Relaxed structures: C2/c GdNbO4(22-1) on Immm CsO(010)

2 cells of GdNbO4(22-1) on 3 of CsO(010), with [102] along [001]; the film is strained by −0.8% and −3.1% in the plane and +2.8% along its normal. The learned potential PET-MAD placed the film on the substrate, for up to three pairs of terminations. DFT then relaxed up to 6 Å on each side of the interface, with the rest of the substrate held and the rest of the film rigid, and the same atoms of each slab alone.

The interface (36 Cs, 28 Gd, 28 Nb and 148 O atoms), relaxed in r2SCAN+rVV10:
240
Lattice="0 7.4847 0 -12.8421 0 0 0 0 53.76" pbc="T T F"
O -8.564 0.007 6.777
O -4.283 0.007 6.777
O -0.003 0.007 6.777
Cs -10.707 1.794 7.322
Cs -6.426 1.794 7.322
Cs -2.146 1.794 7.322
Cs -10.702 5.698 7.314
Cs -6.421 5.698 7.314
Cs -2.14 5.698 7.314
O -8.562 7.48 8.28
O -4.282 7.48 8.28
O -0.001 7.48 8.28
O -10.703 3.741 9.81
O -6.422 3.741 9.81
O -2.142 3.741 9.81
Cs -8.56 1.9 10.591
Cs -4.279 1.9 10.591
Cs 0.001 1.9 10.591
Cs -8.566 5.59 10.589
Cs -4.285 5.59 10.589
Cs -0.004 5.59 10.589
O -10.702 3.742 11.321
O -6.421 3.742 11.321
O -2.14 3.742 11.321
O -8.561 0 13.006
O -4.281 0 13.006
O 0 0 13.006
Cs -10.702 1.863 13.759
Cs -6.421 1.863 13.759
Cs -2.14 1.863 13.759
Cs -10.702 5.622 13.759
Cs -6.421 5.622 13.759
Cs -2.14 5.622 13.759
O -8.561 0 14.512
O -4.281 0 14.512
O 0 0 14.512
O -10.702 3.742 16.198
O -6.421 3.742 16.198
O -2.14 3.742 16.198
Cs -8.561 1.88 16.951
Cs -4.281 1.88 16.951
Cs 0 1.88 16.951
Cs -8.561 5.605 16.951
Cs -4.281 5.605 16.951
Cs 0 5.605 16.951
O -10.702 3.742 17.704
O -6.421 3.742 17.704
O -2.14 3.742 17.704
O -8.717 7.39 19.271
O -4.162 0.019 19.416
O -12.837 7.423 19.466
Cs -6.39 1.82 20.03
Cs -10.725 5.594 20.137
Cs -10.735 1.764 20.15
Cs -6.4 5.663 20.151
Cs -2.109 1.843 20.26
Cs -2.174 5.621 20.29
O -8.654 7.454 20.754
O -4.227 0.049 20.91
O -12.816 7.43 20.961
O -6.356 3.684 22.238
Cs -8.321 1.691 23.107
O -2.087 3.728 23.105
Cs -4.282 1.825 23.504
Cs -8.722 5.25 23.482
Cs -0.073 1.778 23.594
Cs -4.318 5.573 23.55
Cs -0.065 5.631 23.647
O -6.402 3.699 23.72
O -10.541 2.704 24.646
O -2.021 3.69 24.584
O -1.887 0.113 25.007
O -8.016 7.433 25.104
O -9.377 2.79 25.541
O -11.943 7.403 26.029
O -5.513 7.421 26.216
O -9.553 5.641 26.319
O -12.159 4.353 26.403
O -3.262 5.67 26.375
O -5.764 4.155 26.465
Nb -1.585 0.225 26.778
Gd -11.201 2.136 26.84
Gd -1.618 4.085 26.814
Nb -7.997 0.086 26.866
O -0.711 1.918 26.937
Gd -8.072 3.968 26.982
Nb -4.96 5.816 27.019
Nb -11.271 5.926 26.955
Gd -4.995 2.045 27.124
O -7.213 1.807 27.31
O -9.692 0.537 27.614
O -3.187 0.748 27.626
O -0.891 6.116 27.617
O -7.254 6.005 27.711
O -3.588 3.642 28.133
O -10.02 3.669 28.206
O -11.268 6.12 28.825
O -4.81 6.124 28.86
O -11.648 1.77 29.203
O -1.096 3.712 29.159
O -5.238 1.747 29.293
O -7.535 3.707 29.254
O -1.265 0.455 29.627
O -7.732 0.386 29.686
Gd -10.024 0.205 29.963
Gd -3.546 0.212 29.985
Nb -6.956 2.057 29.996
Nb -0.457 2.114 29.969
Nb -9.919 3.926 30.044
Nb -3.477 3.931 29.987
Gd -0.35 5.82 30.01
Gd -6.76 5.799 30.069
O -9.075 5.564 30.439
O -2.628 5.567 30.411
O -9.249 2.28 30.719
O -2.832 2.311 30.705
O -11.629 4.161 30.727
O -5.163 4.173 30.723
O -11.891 7.354 31.3
O -5.47 7.354 31.3
O -6.811 2.338 31.808
O -0.39 2.338 31.808
O -7.097 5.452 32.363
O -0.676 5.452 32.363
O -9.43 7.417 32.365
O -3.009 7.417 32.365
O -9.618 4.082 32.656
O -3.197 4.082 32.656
Nb -8.805 5.754 33.027
Nb -2.384 5.754 33.027
Nb -11.773 0.091 33.143
Nb -5.352 0.091 33.143
Gd -8.665 1.988 33.115
Gd -2.244 1.988 33.115
Gd -11.916 3.857 33.05
Gd -5.495 3.857 33.05
O -10.963 1.766 33.501
O -4.542 1.766 33.501
O -7.062 0.392 33.8
O -0.641 0.392 33.8
O -11.147 5.909 33.799
O -4.726 5.909 33.799
O -7.348 3.503 34.361
O -0.927 3.503 34.361
O -8.69 5.972 34.868
O -2.268 5.972 34.868
O -8.976 1.601 35.424
O -2.555 1.601 35.424
O -11.309 3.566 35.426
O -4.887 3.566 35.426
O -11.497 0.231 35.717
O -5.076 0.231 35.717
Gd -7.374 0.006 36.111
Gd -0.953 0.006 36.111
Nb -10.684 1.903 36.088
Nb -4.262 1.903 36.088
Nb -7.23 3.725 36.203
Nb -0.809 3.725 36.203
Gd -10.543 5.622 36.176
Gd -4.122 5.622 36.176
O -6.42 5.399 36.562
O 0.001 5.399 36.562
O -6.604 2.058 36.859
O -0.183 2.058 36.859
O -8.94 4.026 36.861
O -2.519 4.026 36.861
O -9.227 7.137 37.422
O -2.806 7.137 37.422
O -10.568 2.121 37.929
O -4.147 2.121 37.929
O -10.854 5.234 38.484
O -4.433 5.234 38.484
O -6.766 7.199 38.487
O -0.345 7.199 38.487
O -6.954 3.865 38.778
O -0.533 3.865 38.778
Nb -12.562 5.536 39.149
Nb -6.141 5.536 39.149
Gd -12.422 1.771 39.237
Gd -6.001 1.771 39.237
Gd -9.252 3.64 39.172
Gd -2.831 3.64 39.172
Nb -9.109 7.358 39.264
Nb -2.688 7.358 39.264
O -8.298 1.548 39.622
O -1.877 1.548 39.622
O -10.819 0.174 39.922
O -4.397 0.174 39.922
O -8.483 5.692 39.92
O -2.062 5.692 39.92
O -11.105 3.286 40.483
O -4.684 3.286 40.483
O -12.446 5.754 40.99
O -6.025 5.754 40.99
O -12.752 1.413 41.515
O -6.331 1.413 41.515
O -8.659 3.345 41.553
O -2.237 3.345 41.553
O -8.842 0.029 41.829
O -2.421 0.029 41.829
Nb -8.019 1.685 42.22
Nb -1.598 1.685 42.22
Gd -11.16 7.266 42.205
Gd -4.739 7.266 42.205
Nb -10.945 3.539 42.298
Nb -4.524 3.539 42.298
Gd -7.907 5.432 42.283
Gd -1.486 5.432 42.283
O -10.182 5.225 42.556
O -3.761 5.225 42.556
O -10.363 1.822 42.945
O -3.942 1.822 42.945
O -12.66 3.881 42.959
O -6.239 3.881 42.959
O -6.671 7.024 43.459
O -0.25 7.024 43.459
O -7.925 2.038 44.074
O -1.504 2.038 44.074
O -8.237 4.939 44.545
O -1.816 4.939 44.545
O -10.605 7.037 44.543
O -4.184 7.037 44.543
O -10.706 3.62 44.846
O -4.285 3.62 44.846
Gd -9.888 1.476 45.138
Gd -3.467 1.476 45.138
Gd -6.506 3.572 45.117
Gd -0.085 3.572 45.117
Nb -9.925 5.337 45.346
Nb -3.503 5.337 45.346
Nb -6.547 7.25 45.319
Nb -0.126 7.25 45.319
O -12.118 1.435 45.794
O -5.697 1.435 45.794
O -8.251 0.075 45.944
O -1.83 0.075 45.944
O -12.287 5.602 45.95
O -5.866 5.602 45.95
O -9.601 5.138 47.027
O -3.18 5.138 47.027

The strained slab of C2/c GdNbO4(22-1) alone (28 Gd, 28 Nb and 112 O atoms), relaxed in r2SCAN+rVV10:
168
Lattice="0 7.4847 0 -12.8421 0 0 0 0 35.84" pbc="T T F"
O -8.316 0.442 6.978
O -1.895 0.442 6.978
O -9.654 5.57 8.056
O -3.233 5.57 8.056
O -12.068 7.459 8.069
O -5.647 7.459 8.069
O -12.197 4.193 8.203
O -5.776 4.193 8.203
Nb -7.987 0.247 8.658
Nb -1.566 0.247 8.658
Nb -11.349 5.84 8.706
Nb -4.928 5.84 8.706
Gd -8.029 4.119 8.829
Gd -1.608 4.119 8.829
Gd -11.403 2.032 8.86
Gd -4.982 2.032 8.86
O -7.209 1.964 9.15
O -0.788 1.964 9.15
O -9.673 0.649 9.469
O -3.252 0.649 9.469
O -7.313 6.045 9.495
O -0.892 6.045 9.495
O -10.001 3.594 9.94
O -3.58 3.594 9.941
O -11.223 6.044 10.572
O -4.802 6.044 10.572
O -11.672 1.75 11.058
O -5.251 1.75 11.058
O -7.562 3.764 11.058
O -1.141 3.764 11.058
O -7.718 0.407 11.48
O -1.296 0.407 11.48
Gd -10.004 0.18 11.752
Gd -3.583 0.18 11.752
Nb -6.955 2.087 11.76
Nb -0.534 2.087 11.76
Nb -9.911 3.924 11.795
Nb -3.49 3.924 11.795
Gd -6.755 5.82 11.826
Gd -0.334 5.82 11.826
O -9.076 5.562 12.22
O -2.655 5.562 12.22
O -9.254 2.284 12.484
O -2.833 2.284 12.484
O -11.604 4.158 12.508
O -5.183 4.158 12.508
O -11.891 7.337 13.077
O -5.47 7.337 13.077
O -6.811 2.321 13.584
O -0.39 2.321 13.584
O -7.097 5.435 14.139
O -0.676 5.435 14.139
O -9.43 7.4 14.142
O -3.009 7.4 14.142
O -9.618 4.065 14.433
O -3.197 4.065 14.433
Gd -11.916 3.84 14.827
Gd -5.495 3.84 14.827
Nb -8.805 5.737 14.804
Nb -2.384 5.737 14.804
Nb -11.773 0.074 14.919
Nb -5.352 0.074 14.919
Gd -8.665 1.971 14.892
Gd -2.244 1.971 14.892
O -10.962 1.749 15.277
O -4.541 1.749 15.277
O -7.062 0.375 15.577
O -0.64 0.375 15.577
O -11.147 5.892 15.575
O -4.726 5.892 15.575
O -7.348 3.486 16.138
O -0.927 3.486 16.138
O -8.689 5.955 16.645
O -2.268 5.955 16.645
O -8.975 1.584 17.2
O -2.554 1.584 17.2
O -11.308 3.549 17.203
O -4.887 3.549 17.203
O -11.496 0.214 17.494
O -5.075 0.214 17.494
Nb -10.683 1.886 17.865
Nb -4.262 1.886 17.865
Gd -7.373 7.474 17.888
Gd -0.952 7.474 17.888
Nb -7.23 3.708 17.98
Nb -0.809 3.708 17.98
Gd -10.543 5.605 17.953
Gd -4.122 5.605 17.953
O -12.841 5.383 18.338
O -6.42 5.383 18.338
O -6.604 2.041 18.636
O -0.183 2.041 18.636
O -8.94 4.009 18.638
O -2.519 4.009 18.638
O -9.226 7.12 19.199
O -2.805 7.12 19.199
O -10.567 2.104 19.706
O -4.146 2.104 19.706
O -10.854 5.218 20.261
O -4.433 5.218 20.261
O -6.765 7.183 20.264
O -0.344 7.183 20.264
O -6.953 3.848 20.555
O -0.532 3.848 20.555
Gd -9.251 3.623 20.949
Gd -2.83 3.623 20.949
Nb -12.561 5.52 20.926
Nb -6.14 5.52 20.926
Gd -12.421 1.754 21.014
Gd -6 1.754 21.014
Nb -9.108 7.342 21.041
Nb -2.687 7.342 21.041
O -8.298 1.532 21.399
O -1.877 1.532 21.399
O -10.818 0.158 21.699
O -4.397 0.158 21.699
O -8.482 5.675 21.697
O -2.061 5.675 21.697
O -11.104 3.269 22.26
O -4.683 3.269 22.26
O -12.445 5.738 22.767
O -6.024 5.738 22.767
O -12.752 1.397 23.292
O -6.331 1.397 23.292
O -8.658 3.329 23.33
O -2.237 3.329 23.33
O -8.842 0.012 23.605
O -2.421 0.012 23.605
Nb -8.019 1.669 23.997
Nb -1.597 1.669 23.997
Gd -11.159 7.25 23.981
Gd -4.738 7.25 23.981
Nb -10.944 3.522 24.075
Nb -4.523 3.522 24.075
Gd -7.907 5.415 24.06
Gd -1.485 5.415 24.06
O -10.182 5.208 24.333
O -3.761 5.208 24.333
O -10.363 1.806 24.722
O -3.941 1.806 24.722
O -12.659 3.864 24.736
O -6.238 3.864 24.736
O -6.67 7.007 25.236
O -0.249 7.007 25.236
O -7.924 2.021 25.851
O -1.503 2.021 25.851
O -8.236 4.922 26.322
O -1.815 4.922 26.322
O -10.605 7.02 26.32
O -4.184 7.02 26.32
O -10.705 3.603 26.623
O -4.284 3.603 26.623
Gd -9.888 1.459 26.915
Gd -3.467 1.459 26.915
Gd -6.505 3.556 26.894
Gd -0.084 3.556 26.894
Nb -9.924 5.32 27.122
Nb -3.503 5.32 27.122
Nb -6.547 7.233 27.096
Nb -0.126 7.233 27.096
O -12.118 1.418 27.571
O -5.697 1.418 27.571
O -8.25 0.058 27.721
O -1.829 0.058 27.721
O -12.286 5.585 27.727
O -5.865 5.585 27.727
O -9.601 5.121 28.804
O -3.179 5.121 28.804
